Relaxed structures from a DFT study of interstitial H at the P core of the 90° Shockley partial in InP (F-43m)

They can include metastable forms and reference structures, such as a clean host or a free molecule. Learned potentials proposed many of the starting structures, and made any amorphous part.

The defect in the dipole's cell (HIn288P288, charge +1, net moment 2 μB), relaxed in r2SCAN:
577
Lattice="20.4103 -20.5032 0.021 22.9027 20.5032 -0.0398 0 0 16.707" pbc="T T T"
P 11.41 -10.696 0.01
P 21.134 -7.272 0.001
P 28.302 -7.258 0.007
In 8.958 -6.382 0.006
In 23.543 -6.403 0.001
In 30.7 -6.417 0.023
P 30.767 -3.869 0.023
P 8.87 -3.815 0.008
P 23.673 -3.846 0.003
In 18.926 -3.009 -0.004
In 26.079 -2.96 -0.004
In 8.257 0.431 0.049
P 36.883 2.937 -0.016
P 22.06 2.983 -0.008
P 29.324 2.951 -0.003
In 17.368 3.891 -0.008
In 24.487 3.857 -0.008
P 31.868 6.318 0.018
P 17.429 6.43 -0.002
P 24.595 6.415 -0.008
In 34.288 7.216 -0.025
In 19.828 7.277 -0.01
In 27.018 7.264 -0.002
P 12.648 9.81 -0.019
P 19.84 9.826 -0.009
P 27.053 9.827 -0.014
In 15.047 10.636 0.022
In 22.238 10.689 -0.019
In 29.475 10.672 -0.007
P 29.448 13.241 -0.026
In 17.401 14.028 -0.02
P 3.564 -0.445 0.066
In 14.633 0.628 0.145
In 31.811 3.721 0.08
P 15.016 13.176 0.07
In 33.166 -3.101 0.243
P 33.907 -0.63 0.833
In 11.938 0.63 1.621
P 35.979 -0.635 1.71
P 12.742 -3.757 1.936
In 12.666 -6.344 2.027
P 29.958 -0.476 2.021
In 40.906 0.449 2.039
P 11.414 3.084 2.025
In 6.75 3.906 2.037
In 9.056 7.301 2.03
P 20.861 16.636 2.041
In 23.245 17.506 2.038
P 22.897 20.055 2.049
P 17.638 -17.511 2.076
In 20.044 -16.649 2.088
P 19.918 -14.096 2.087
P 27.083 -14.056 2.069
In 15.022 -13.286 2.088
In 22.321 -13.241 2.09
P 15.034 -10.704 2.086
P 22.288 -10.686 2.087
P 29.448 -10.668 2.078
In 31.858 -9.884 2.087
In 10.208 -9.792 2.102
In 17.46 -9.843 2.09
In 24.685 -9.816 2.09
P 31.846 -7.355 2.091
P 17.515 -7.273 2.096
P 24.721 -7.264 2.088
P 10.226 -7.2 2.093
In 19.943 -6.422 2.092
In 27.121 -6.408 2.089
P 20.085 -3.86 2.099
P 27.217 -3.856 2.083
P 5.237 -3.821 2.096
In 36.513 -3.14 2.07
In 15.253 -2.98 2.054
In 22.512 -2.979 2.09
In 29.618 -3.02 2.1
In 7.654 -2.927 2.131
P 15.826 -0.462 2.112
P 22.871 -0.434 2.091
In 4.814 0.432 2.125
In 18.236 0.43 2.079
In 25.299 0.455 2.056
P 4.399 2.973 2.067
P 18.488 2.976 2.079
P 25.675 2.997 2.087
In 35.526 3.706 2.058
In 28.138 3.83 2.089
In 20.894 3.852 2.081
In 13.782 3.974 2.079
P 35.498 6.305 2.055
P 20.998 6.406 2.08
P 28.225 6.398 2.088
P 13.837 6.495 2.083
In 30.668 7.215 2.108
In 16.25 7.27 2.089
In 23.404 7.278 2.08
P 16.252 9.807 2.102
P 23.437 9.836 2.073
P 30.701 9.803 2.081
In 18.644 10.663 2.082
In 25.848 10.695 2.072
P 18.598 13.211 2.075
P 25.818 13.258 2.059
In 20.984 14.082 2.062
In 28.234 14.119 2.064
In 34.229 -6.537 2.201
P 7.283 -0.38 2.247
P 33.014 2.862 2.214
P 34.168 -4.005 2.366
In 32.293 0.393 2.568
P 12.357 -0.466 3.902
In 37.111 0.425 3.931
P 39.597 -0.439 4.031
P 13.86 -7.206 4.148
In 11.621 -2.942 4.09
In 28.809 0.42 4.082
P 14.925 2.988 4.132
P 36.855 2.965 4.117
P 7.87 3.101 4.149
In 39.293 3.83 4.113
In 10.239 3.974 4.138
P 10.252 6.502 4.122
In 34.3 7.219 4.149
P 22.188 13.233 4.15
P 29.508 13.303 4.147
In 24.588 14.091 4.147
P 24.46 16.647 4.131
In 19.653 17.524 4.11
P 21.242 -17.523 4.175
In 23.635 -16.66 4.182
P 16.278 -14.113 4.169
P 23.511 -14.108 4.179
In 18.697 -13.255 4.173
In 25.899 -13.243 4.175
P 11.416 -10.694 4.184
P 18.678 -10.694 4.173
P 25.855 -10.695 4.176
In 28.249 -9.859 4.171
In 13.831 -9.795 4.166
In 21.091 -9.837 4.175
P 21.141 -7.278 4.175
P 28.247 -7.324 4.177
In 30.661 -6.585 4.184
In 16.309 -6.39 4.177
In 23.547 -6.405 4.175
In 9.027 -6.268 4.185
P 30.629 -4.068 4.169
P 37.72 -3.906 4.164
P 16.42 -3.817 4.185
P 23.68 -3.85 4.176
P 9.061 -3.654 4.193
In 3.957 -2.994 4.177
In 18.891 -2.99 4.181
In 26.088 -2.982 4.17
P 3.597 -0.445 4.185
P 19.291 -0.447 4.217
P 26.412 -0.435 4.163
In 1.182 0.433 4.155
In 14.722 0.433 4.215
In 21.73 0.439 4.192
P 29.336 2.946 4.194
P 22.056 2.986 4.174
In 17.322 3.842 4.165
In 24.482 3.864 4.17
P 31.87 6.338 4.222
P 17.413 6.389 4.173
P 24.6 6.425 4.169
In 12.648 7.314 4.17
In 19.811 7.253 4.169
In 27.024 7.283 4.168
P 12.642 9.842 4.174
P 19.835 9.805 4.166
P 27.073 9.852 4.16
In 15.057 10.616 4.197
In 22.231 10.677 4.162
In 29.498 10.719 4.158
P 15.039 13.148 4.235
In 17.404 14.045 4.165
In 31.837 3.754 4.299
In 32.923 -3.129 4.44
In 8.355 0.589 4.391
P 32.239 -0.641 5.07
In 10.85 0.621 5.629
P 30.188 -0.623 5.978
P 36.174 -0.506 6.066
In 40.841 0.429 6.127
P 17.61 -17.523 6.245
P 15.055 -10.668 6.25
In 29.59 -3.114 6.245
In 36.521 -3.054 6.233
P 11.426 3.055 6.178
In 35.639 3.834 6.248
In 13.798 3.902 6.207
P 13.832 6.441 6.241
P 35.557 6.396 6.236
In 9.059 7.3 6.226
In 25.846 10.681 6.25
P 18.606 13.198 6.242
P 25.809 13.241 6.236
In 20.984 14.094 6.232
In 28.223 14.094 6.232
P 20.854 16.652 6.202
In 23.239 17.521 6.213
P 22.879 20.072 6.185
In 20.025 -16.665 6.258
P 19.906 -14.108 6.264
P 27.084 -14.059 6.279
In 22.311 -13.252 6.267
In 15.072 -13.237 6.258
P 22.28 -10.694 6.266
P 29.45 -10.665 6.264
In 31.854 -9.861 6.29
In 10.213 -9.789 6.271
In 17.48 -9.826 6.26
In 24.677 -9.824 6.262
P 17.53 -7.263 6.253
P 24.711 -7.273 6.267
P 31.846 -7.328 6.299
P 10.23 -7.197 6.271
In 34.245 -6.538 6.334
In 19.956 -6.414 6.262
In 27.114 -6.438 6.269
In 12.669 -6.337 6.259
P 5.215 -3.852 6.257
P 20.101 -3.855 6.258
P 27.192 -3.887 6.271
P 12.737 -3.744 6.267
In 15.238 -2.96 6.3
In 22.529 -2.98 6.267
In 7.621 -2.944 6.263
P 7.052 -0.442 6.35
P 22.91 -0.437 6.268
In 4.668 0.429 6.316
In 18.13 0.431 6.315
In 25.327 0.461 6.27
P 4.391 2.981 6.261
P 18.469 2.972 6.262
P 25.669 3.005 6.263
In 20.884 3.846 6.263
In 6.752 3.899 6.264
In 28.116 3.853 6.252
P 20.993 6.402 6.261
P 28.221 6.415 6.26
In 16.238 7.249 6.259
In 23.401 7.27 6.258
In 30.653 7.262 6.28
P 16.253 9.786 6.276
P 23.433 9.828 6.252
P 30.695 9.836 6.254
In 18.644 10.651 6.253
P 34.207 -4 6.419
P 15.659 -0.411 6.406
P 33.22 2.932 6.384
In 33.882 0.45 6.696
P 10.708 -0.426 8.039
In 37.382 0.395 8.12
In 29.106 0.435 8.241
In 13.843 -9.822 8.346
In 28.274 -9.8 8.349
P 13.896 -7.248 8.324
In 16.336 -6.418 8.349
P 16.482 -3.856 8.347
P 37.716 -3.934 8.309
In 11.292 -2.941 8.268
P 39.774 -0.456 8.261
P 26.618 -0.428 8.278
In 1.129 0.427 8.349
P 36.886 2.926 8.313
P 7.94 2.99 8.331
P 29.381 2.979 8.312
P 14.946 3.135 8.34
In 39.297 3.843 8.308
In 10.281 3.926 8.269
P 10.253 6.461 8.306
In 34.306 7.236 8.33
In 12.65 7.277 8.33
In 19.825 7.281 8.348
P 12.645 9.81 8.347
P 19.838 9.83 8.349
P 27.054 9.823 8.343
In 22.237 10.692 8.338
P 22.188 13.249 8.326
P 29.448 13.243 8.33
In 17.405 14.024 8.325
In 24.592 14.102 8.323
P 24.467 16.658 8.304
In 19.657 17.491 8.297
P 21.225 -17.524 8.351
In 23.616 -16.655 8.362
P 16.284 -14.1 8.351
P 23.513 -14.098 8.357
In 18.702 -13.245 8.355
In 25.891 -13.193 8.35
P 11.417 -10.681 8.364
P 18.679 -10.682 8.353
P 25.875 -10.647 8.352
In 21.093 -9.828 8.355
P 21.142 -7.266 8.355
P 28.306 -7.251 8.361
In 8.958 -6.382 8.362
In 23.553 -6.397 8.358
In 30.708 -6.418 8.38
P 30.784 -3.856 8.368
P 8.869 -3.814 8.364
P 23.698 -3.837 8.357
In 3.974 -2.986 8.353
In 18.934 -3.003 8.357
In 26.113 -2.961 8.363
P 19.352 -0.464 8.352
P 3.561 -0.445 8.421
In 8.257 0.431 8.405
In 21.77 0.437 8.358
P 22.062 2.986 8.351
In 31.859 3.797 8.407
In 17.366 3.895 8.35
In 24.487 3.862 8.356
P 17.426 6.434 8.355
P 24.595 6.418 8.35
P 31.875 6.371 8.361
In 27.021 7.259 8.357
In 15.053 10.608 8.362
In 29.474 10.674 8.351
P 15.03 13.143 8.39
In 14.63 0.631 8.503
In 33.202 -3.115 8.571
P 33.986 -0.647 9.072
P 36.018 -0.634 10.029
In 11.934 0.631 9.977
P 12.743 -3.756 10.29
P 17.629 -17.512 10.43
In 20.038 -16.651 10.442
P 19.917 -14.097 10.442
P 27.082 -14.054 10.424
In 15.028 -13.283 10.44
In 22.32 -13.239 10.445
P 15.04 -10.701 10.439
P 22.292 -10.683 10.442
P 29.444 -10.664 10.434
In 31.848 -9.867 10.448
In 17.466 -9.839 10.444
In 24.689 -9.81 10.445
P 17.524 -7.268 10.449
P 24.731 -7.256 10.444
P 10.228 -7.2 10.449
In 19.953 -6.416 10.447
In 27.13 -6.394 10.447
In 12.668 -6.343 10.382
P 27.251 -3.84 10.449
In 36.535 -3.144 10.408
In 15.255 -2.979 10.408
In 22.541 -2.972 10.449
P 30.018 -0.453 10.428
P 22.961 -0.431 10.431
In 18.236 0.434 10.434
In 25.43 0.436 10.403
In 40.874 0.446 10.376
P 4.398 2.974 10.423
P 18.488 2.981 10.435
P 25.703 2.989 10.428
P 11.413 3.085 10.38
In 35.54 3.703 10.396
In 28.168 3.802 10.447
In 6.75 3.907 10.392
In 20.895 3.857 10.437
In 13.781 3.976 10.434
P 35.509 6.305 10.404
P 20.997 6.411 10.436
P 28.239 6.377 10.434
P 13.836 6.496 10.439
In 9.054 7.305 10.385
In 16.249 7.273 10.447
In 23.404 7.28 10.437
P 23.436 9.838 10.429
P 30.703 9.805 10.438
In 18.639 10.67 10.438
In 25.849 10.694 10.428
P 18.591 13.219 10.432
P 25.817 13.257 10.415
In 20.977 14.087 10.416
In 28.232 14.117 10.421
P 20.851 16.642 10.393
In 23.236 17.509 10.391
P 22.874 20.058 10.396
In 10.211 -9.792 10.46
P 31.836 -7.335 10.463
In 34.249 -6.601 10.519
P 20.108 -3.853 10.453
P 5.235 -3.822 10.452
In 29.66 -3.003 10.467
In 7.652 -2.928 10.486
P 15.828 -0.46 10.466
In 4.811 0.432 10.481
P 33.021 2.921 10.528
In 30.674 7.219 10.472
P 16.248 9.81 10.46
P 34.218 -4.089 10.643
P 7.282 -0.38 10.602
In 32.377 0.442 10.707
H 34.513 -0.71 12.331
P 12.355 -0.465 12.256
In 37.119 0.412 12.345
In 11.621 -2.942 12.443
P 39.601 -0.442 12.393
P 21.238 -17.522 12.529
In 23.633 -16.657 12.536
P 16.275 -14.117 12.524
P 23.513 -14.104 12.532
In 18.694 -13.257 12.528
In 25.901 -13.234 12.53
P 11.42 -10.702 12.538
P 18.68 -10.695 12.528
P 25.862 -10.684 12.531
In 13.832 -9.798 12.519
In 21.094 -9.835 12.53
In 28.254 -9.836 12.528
P 21.149 -7.275 12.53
P 28.259 -7.298 12.537
P 13.863 -7.208 12.501
In 16.311 -6.389 12.529
In 23.557 -6.397 12.533
In 9.027 -6.27 12.54
P 37.705 -3.893 12.532
P 16.426 -3.816 12.535
P 23.708 -3.843 12.532
P 9.06 -3.655 12.546
In 3.95 -2.993 12.53
In 18.898 -2.988 12.527
P 3.585 -0.444 12.536
P 26.52 -0.431 12.528
In 1.166 0.433 12.504
In 21.763 0.433 12.518
P 14.926 2.988 12.485
P 22.069 2.983 12.519
P 36.84 2.954 12.475
P 7.871 3.103 12.502
In 17.321 3.848 12.52
In 39.28 3.824 12.47
In 24.501 3.851 12.518
In 10.239 3.977 12.492
P 17.41 6.397 12.531
P 24.608 6.415 12.516
P 10.252 6.506 12.475
In 34.305 7.208 12.504
In 12.647 7.32 12.524
In 19.81 7.258 12.524
In 27.033 7.27 12.515
P 12.641 9.849 12.526
P 19.831 9.81 12.521
P 27.076 9.842 12.51
In 22.228 10.68 12.517
In 29.5 10.713 12.517
P 22.182 13.237 12.504
P 29.508 13.299 12.502
In 17.393 14.056 12.522
In 24.583 14.093 12.5
P 24.452 16.649 12.485
In 19.645 17.52 12.469
In 30.658 -6.501 12.554
P 30.637 -3.974 12.584
In 26.123 -2.966 12.552
P 19.314 -0.446 12.557
In 14.721 0.434 12.566
P 29.35 2.941 12.558
P 31.879 6.327 12.577
In 15.057 10.622 12.559
P 15.031 13.153 12.599
In 33.008 -3.223 12.705
In 28.981 0.376 12.65
In 8.355 0.591 12.745
In 31.832 3.737 12.652
P 33.181 -0.689 12.829
In 10.849 0.623 13.983
P 36.237 -0.473 14.544
In 40.834 0.427 14.495
P 11.427 3.057 14.531
P 22.875 20.072 14.542
P 17.603 -17.523 14.603
In 20.02 -16.666 14.612
P 19.906 -14.108 14.618
P 27.086 -14.056 14.631
In 15.058 -13.253 14.613
In 22.312 -13.249 14.62
P 15.049 -10.681 14.603
P 22.285 -10.69 14.62
P 29.452 -10.659 14.616
In 10.213 -9.796 14.624
In 17.474 -9.833 14.612
In 24.682 -9.813 14.616
In 31.853 -9.843 14.638
P 17.527 -7.268 14.605
P 24.725 -7.261 14.624
P 31.847 -7.31 14.647
P 10.23 -7.203 14.623
In 19.953 -6.418 14.612
In 27.126 -6.4 14.629
In 12.668 -6.34 14.611
P 5.213 -3.852 14.608
P 20.098 -3.859 14.606
P 27.245 -3.855 14.643
P 12.738 -3.747 14.618
In 15.238 -2.961 14.649
In 22.527 -2.983 14.611
In 36.523 -3.022 14.617
In 7.62 -2.943 14.615
P 30.302 -0.478 14.634
P 22.907 -0.441 14.607
In 25.332 0.445 14.6
P 4.391 2.982 14.612
P 18.473 2.971 14.61
P 25.678 2.994 14.613
In 20.89 3.842 14.607
In 35.609 3.793 14.614
In 6.752 3.902 14.616
In 13.799 3.903 14.559
In 28.129 3.85 14.621
P 13.834 6.442 14.591
P 20.996 6.399 14.609
P 28.223 6.413 14.615
P 35.546 6.365 14.595
In 30.661 7.24 14.643
In 9.06 7.306 14.578
In 16.236 7.259 14.618
In 23.406 7.265 14.604
P 16.247 9.799 14.643
P 23.434 9.824 14.601
P 30.698 9.82 14.611
In 18.64 10.657 14.608
In 25.847 10.677 14.597
P 18.598 13.205 14.599
P 25.808 13.239 14.585
In 20.977 14.096 14.588
In 28.222 14.093 14.584
P 20.845 16.653 14.564
In 23.232 17.521 14.569
In 34.246 -6.514 14.707
In 29.614 -2.901 14.662
P 7.05 -0.441 14.701
In 4.665 0.429 14.664
In 18.137 0.429 14.652
P 33.181 2.886 14.748
P 34.207 -3.979 14.795
P 15.664 -0.412 14.753
In 33.822 0.401 15.064
P 10.708 -0.426 16.391
In 11.292 -2.941 16.619
P 39.799 -0.455 16.648
In 28.94 0.395 16.553
In 37.419 0.415 16.565
In 10.282 3.928 16.621
P 21.226 -17.524 16.703
In 23.617 -16.655 16.714
P 16.282 -14.097 16.706
P 23.513 -14.099 16.709
In 18.7 -13.246 16.708
In 25.89 -13.194 16.703
P 18.675 -10.684 16.706
P 25.874 -10.649 16.706
In 13.835 -9.832 16.697
In 21.09 -9.831 16.707
In 28.273 -9.803 16.702
P 13.891 -7.255 16.676
In 16.331 -6.423 16.7
P 16.475 -3.861 16.698
P 37.709 -3.932 16.685
In 3.974 -2.986 16.704
P 19.338 -0.47 16.696
P 26.476 -0.425 16.693
In 1.134 0.427 16.701
In 21.752 0.436 16.689
P 7.94 2.991 16.682
P 14.948 3.133 16.691
In 39.294 3.849 16.667
P 10.255 6.463 16.657
In 12.653 7.277 16.679
P 22.189 13.246 16.676
In 24.593 14.099 16.673
P 24.469 16.657 16.655
In 19.652 17.491 16.666
